Relaxed structures: Im-3m W(110) on Fm-3m HfO2(111)

8 cells of W(110) on 5 of HfO2(111), with [001] along [1-21]; the film is strained by −0.3% and −2.3% in the plane and +1.1% along its normal. The learned potential PET-MAD placed the film on the substrate, for up to three pairs of terminations. DFT then relaxed up to 6 Å on each side of the interface, with the rest of the substrate held and the rest of the film rigid, and the same atoms of each slab alone.

The interface (Hf35O70W48), relaxed in r2SCAN+rVV10:
153
Lattice="0 6.1702 0 -8.9059 -3.0851 0 0 0 46.08" pbc="T T F"
O -8.904 -1.029 6.871
O -5.342 -1.029 6.871
O -7.123 2.056 6.871
O -3.56 2.056 6.871
O -1.779 5.142 6.871
Hf -7.128 -0.006 7.67
Hf -3.565 -0.006 7.67
Hf -5.346 3.079 7.67
Hf -1.784 3.079 7.67
Hf -0.003 6.164 7.67
O -7.124 -2.058 8.402
O -8.905 1.027 8.402
O -5.343 1.027 8.402
O -1.78 1.027 8.402
O -3.561 4.112 8.402
O -7.125 -0.002 9.804
O -3.562 -0.002 9.804
O -5.343 3.083 9.804
O -1.781 3.083 9.804
O 0 6.168 9.804
Hf -7.131 -2.059 10.546
Hf -5.35 1.026 10.546
Hf -1.787 1.026 10.546
Hf -3.569 4.111 10.546
Hf -0.006 4.111 10.546
O -5.344 -1.03 11.274
O -7.125 2.055 11.274
O -3.563 2.055 11.274
O 0 2.055 11.274
O -1.782 5.14 11.274
O -7.125 -2.057 12.741
O -5.343 1.028 12.741
O -1.781 1.028 12.741
O -3.562 4.114 12.741
O 0 4.114 12.741
Hf -5.343 -1.028 13.468
Hf -7.125 2.057 13.468
Hf -3.562 2.057 13.468
Hf 0 2.057 13.468
Hf -1.781 5.142 13.468
O -7.125 0 14.195
O -3.562 0 14.195
O 0 0 14.195
O -5.343 3.085 14.195
O -1.781 3.085 14.195
O -5.343 -1.028 15.65
O -7.125 2.057 15.65
O -3.562 2.057 15.65
O 0 2.057 15.65
O -1.781 5.142 15.65
Hf -7.125 0 16.377
Hf -3.562 0 16.377
Hf 0 0 16.377
Hf -5.343 3.085 16.377
Hf -1.781 3.085 16.377
O -7.125 -2.057 17.104
O -5.343 1.028 17.104
O -1.781 1.028 17.104
O -3.562 4.114 17.104
O 0 4.114 17.104
O -7.125 0 18.558
O -3.562 0 18.558
O 0 0 18.558
O -5.343 3.085 18.558
O -1.781 3.085 18.558
Hf -7.125 -2.057 19.286
Hf -5.343 1.028 19.286
Hf -1.781 1.028 19.286
Hf -3.562 4.114 19.286
Hf 0 4.114 19.286
O -5.343 -1.028 20.013
O -7.125 2.057 20.013
O -3.562 2.057 20.013
O 0 2.057 20.013
O -1.781 5.142 20.013
O -7.148 -2.09 21.444
O -8.877 0.995 21.447
O -3.565 4.053 21.43
O -5.353 1.102 21.527
O -1.77 1.099 21.529
Hf -8.894 -1.033 22.193
Hf -5.32 -0.996 22.205
Hf -7.132 2.054 22.195
Hf -3.563 2.071 22.212
Hf -1.804 5.179 22.209
O -3.565 -0.089 22.825
O -7.167 -0.092 22.937
O -8.855 2.993 22.936
O -5.361 3.253 23.018
O -1.765 3.25 23.003
O -3.557 1.968 24.266
O -6.958 1.913 24.425
O -0.16 1.916 24.411
O -1.791 5.415 24.537
O -5.328 -0.752 24.561
Hf -7.293 -0.166 25.103
Hf -8.738 2.916 25.107
Hf -5.303 3.182 25.14
Hf -1.821 3.179 25.111
Hf -3.556 0.072 25.292
O -7.15 -2.114 25.747
O -8.889 0.965 25.755
O -3.553 4.077 25.784
O -4.891 1.558 26.34
O -2.173 1.563 26.327
W -7.937 -2.123 27.934
W -8.016 0.961 27.949
W -3.535 4.199 27.943
W -3.519 1.103 28.009
W -5.789 -0.506 28.118
W -5.764 2.476 28.108
W -1.294 2.494 28.105
W -1.256 5.662 28.109
W -1.291 1.02 30.241
W -5.752 4.117 30.242
W -1.303 4.118 30.243
W -7.988 -0.522 30.256
W -3.525 -0.505 30.264
W -5.76 1.019 30.253
W -7.97 2.566 30.257
W -3.526 2.577 30.26
W -7.984 -2.055 32.503
W -5.752 -0.522 32.517
W -7.975 1.031 32.504
W -3.526 1.025 32.502
W -5.753 2.568 32.52
W -1.298 2.568 32.52
W -3.526 4.113 32.515
W -1.299 5.65 32.517
W -7.978 -0.516 34.765
W -3.525 -0.516 34.765
W -5.752 1.027 34.765
W -1.299 1.027 34.765
W -7.978 2.569 34.765
W -3.525 2.569 34.765
W -5.752 4.112 34.765
W -1.299 4.112 34.765
W -7.979 -2.06 37.013
W -5.752 -0.517 37.013
W -7.979 1.025 37.013
W -3.526 1.025 37.013
W -5.752 2.568 37.013
W -1.299 2.568 37.013
W -3.526 4.111 37.013
W -1.299 5.653 37.013
W -7.981 -0.518 39.194
W -3.528 -0.518 39.194
W -5.755 1.024 39.194
W -1.302 1.024 39.194
W -7.981 2.567 39.194
W -3.528 2.567 39.194
W -5.755 4.109 39.194
W -1.302 4.109 39.194

The strained slab of Im-3m W(110) alone (W48), relaxed in r2SCAN+rVV10:
48
Lattice="0 6.1702 0 -8.9059 -3.0851 0 0 0 25.6" pbc="T T F"
W -7.923 -2.077 7.238
W -5.697 -0.534 7.238
W -7.923 1.008 7.238
W -3.47 1.008 7.238
W -5.697 2.551 7.238
W -1.244 2.551 7.238
W -3.47 4.093 7.238
W -1.244 5.636 7.238
W -7.923 -0.534 9.418
W -3.47 -0.534 9.418
W -5.697 1.009 9.418
W -1.244 1.009 9.418
W -7.923 2.552 9.418
W -3.47 2.551 9.418
W -5.697 4.094 9.418
W -1.244 4.094 9.418
W -7.923 -2.075 11.681
W -5.697 -0.533 11.681
W -7.923 1.01 11.681
W -3.47 1.01 11.681
W -5.697 2.552 11.681
W -1.244 2.552 11.681
W -3.47 4.095 11.681
W -1.244 5.637 11.681
W -7.923 -0.532 13.932
W -3.47 -0.532 13.932
W -5.697 1.01 13.932
W -1.244 1.01 13.932
W -7.923 2.553 13.932
W -3.47 2.553 13.932
W -5.697 4.095 13.932
W -1.244 4.095 13.932
W -7.923 -2.076 16.18
W -5.697 -0.534 16.18
W -7.923 1.009 16.18
W -3.47 1.009 16.18
W -5.697 2.551 16.18
W -1.244 2.551 16.18
W -3.47 4.094 16.18
W -1.244 5.636 16.18
W -7.926 -0.535 18.361
W -3.473 -0.535 18.361
W -5.699 1.008 18.361
W -1.246 1.008 18.361
W -7.926 2.55 18.361
W -3.473 2.55 18.361
W -5.699 4.093 18.361
W -1.246 4.093 18.361
